Relaxed structures from a DFT study of rutile TiO2; (111) film at +3% biaxial strain

They can include metastable forms, forms that only their symmetry keeps from distorting, and reference structures, such as a clean host or a free molecule. Many lattices were held, and may come from another functional. Learned potentials proposed many of the starting structures, and made any amorphous part.

A crystal, started in the rutile structure (16 O and 8 Ti atoms), loosely relaxed in PBEsol while clamped as a (111) film:
24
Lattice="4.6459 4.6591 -0.1728 4.7309 -4.7309 0 -4.6034 0.1077 -5.7955" pbc="T T T"
Ti 4.68 0.024 -5.926
O -1.372 3.335 -5.9
O -1.33 -1.36 -5.814
Ti -0.008 0.06 -5.84
O 3.861 0.897 -4.493
Ti 2.261 2.435 -4.452
O 0.95 3.801 -4.503
Ti 2.303 -2.26 -4.365
O 0.993 -0.894 -4.416
O -0.827 0.933 -4.406
O 3.316 -1.432 -2.959
Ti 4.638 -0.012 -2.985
O 1.475 1.452 -3.024
O 3.274 3.263 -3.046
O 1.518 -3.243 -2.938
Ti -0.051 0.024 -2.899
O 5.639 -0.966 -1.562
O 3.819 0.861 -1.552
O 3.861 -3.834 -1.465
O 0.95 -0.93 -1.475
Ti 2.218 2.399 -1.511
Ti 2.261 -2.296 -1.424
O 6.121 1.38 -0.17
O 1.433 1.416 -0.083

A crystal, started in the rutile structure (TiO2), relaxed in PBEsol while clamped as a (111) film:
{"group": "Cc", "cell": {"a": 13.21, "b": 6.691, "c": 6.581, "beta": 117.22}, "sites": [["O", "4a", 0.1178, 0.0548, 0.3639], ["O", "4a", 0.119, 0.4409, 0.3655], ["O", "4a", 0.2413, 0.2479, 0.1802], ["O", "4a", 0.2449, 0.2493, 0.7958], ["O", "4a", 0.3693, 0.0569, 0.6162], ["O", "4a", 0.3697, 0.4425, 0.6157], ["O", "4a", 0.4914, 0.2468, 0.43], ["O", "4a", 0.495, 0.2503, 0.0454], ["Ti", "4a", 0.1235, 0.2295, 0.8761], ["Ti", "4a", 0.2465, 0.273, 0.502], ["Ti", "4a", 0.3736, 0.2254, 0.1268], ["Ti", "4a", 0.4967, 0.2516, 0.7534]]}

A crystal, started in the rutile structure (TiO2), relaxed in r2SCAN+rVV10 while clamped as a (111) film:
{"group": "Cc", "cell": {"a": 13.241, "b": 6.677, "c": 6.565, "beta": 117.04}, "sites": [["O", "4a", 0.1182, 0.0551, 0.3647], ["O", "4a", 0.1193, 0.4419, 0.3665], ["O", "4a", 0.2417, 0.2479, 0.1818], ["O", "4a", 0.2457, 0.2489, 0.7973], ["O", "4a", 0.3697, 0.4427, 0.6163], ["O", "4a", 0.37, 0.0562, 0.6175], ["O", "4a", 0.4918, 0.2477, 0.4318], ["O", "4a", 0.4957, 0.2507, 0.0469], ["Ti", "4a", 0.1225, 0.2299, 0.8739], ["Ti", "4a", 0.2456, 0.2726, 0.4991], ["Ti", "4a", 0.3727, 0.2276, 0.1249], ["Ti", "4a", 0.4957, 0.251, 0.7502]]}

A crystal, started in the rutile structure (TiO2), relaxed in LDA while clamped as a (111) film:
{"group": "Cc", "cell": {"a": 13.09, "b": 6.63, "c": 6.515, "beta": 117.07}, "sites": [["O", "4a", 0.1189, 0.0554, 0.3661], ["O", "4a", 0.1191, 0.4431, 0.367], ["O", "4a", 0.2416, 0.2489, 0.1834], ["O", "4a", 0.2467, 0.2494, 0.7992], ["O", "4a", 0.3696, 0.0563, 0.6178], ["O", "4a", 0.3702, 0.4438, 0.6174], ["O", "4a", 0.4916, 0.2479, 0.4335], ["O", "4a", 0.4967, 0.2509, 0.049], ["Ti", "4a", 0.1213, 0.2312, 0.8714], ["Ti", "4a", 0.2457, 0.2713, 0.4968], ["Ti", "4a", 0.3715, 0.2293, 0.122], ["Ti", "4a", 0.4957, 0.2507, 0.7472]]}
